Relaxed crystal structures

Ca2Zn5Ge (Cmcm), relaxed in r2SCAN:
{"group": "Cmcm", "cell": {"a": 4.379, "b": 15.864, "c": 8.849}, "sites": [["Ca", "4a", 0, 0, 0], ["Ca", "4c", 0, 0.1981, 0.25], ["Zn", "4c", 0, 0.3993, 0.25], ["Zn", "8f", 0, 0.1867, 0.6087], ["Zn", "8f", 0, 0.3488, 0.5208], ["Ge", "4c", 0, 0.5561, 0.25]]}

Ca2Zn5Ge (P21/m), relaxed in r2SCAN:
{"group": "P2_1/m", "cell": {"a": 6.808, "b": 4.32, "c": 10.148, "beta": 88.77}, "sites": [["Ca", "2e", 0.2812, 0.25, 0.3297], ["Ca", "2e", 0.7798, 0.25, 0.1675], ["Zn", "2e", 0.217, 0.25, 0.0367], ["Zn", "2e", 0.7228, 0.25, 0.459], ["Ge", "2e", 0.9195, 0.25, 0.8494], ["Zn", "2e", 0.4151, 0.25, 0.6372], ["Zn", "2e", 0.5386, 0.25, 0.8946], ["Zn", "2e", 0.0444, 0.25, 0.5927]]}

Ca2Cu3AlGe4 (P-4m2), relaxed in r2SCAN:
{"group": "P-4m2", "cell": {"a": 4.044, "c": 10.785}, "sites": [["Ca", "2g", 0, 0.5, 0.2555], ["Cu", "1a", 0, 0, 0], ["Cu", "2g", 0, 0.5, 0.6353], ["Al", "1b", 0.5, 0.5, 0], ["Ge", "1c", 0.5, 0.5, 0.5], ["Ge", "1d", 0, 0, 0.5], ["Ge", "2g", 0, 0.5, 0.8575]]}

Ca2Cu3AlGe4 (C222), relaxed in r2SCAN:
{"group": "C222", "cell": {"a": 5.806, "b": 10.524, "c": 5.808}, "sites": [["Ca", "4k", 0.25, 0.25, 0.2522], ["Al", "2a", 0, 0, 0], ["Cu", "2b", 0, 0.5, 0], ["Cu", "2c", 0.5, 0, 0.5], ["Cu", "2d", 0, 0, 0.5], ["Ge", "8l", 0.2583, 0.1319, 0.7445]]}
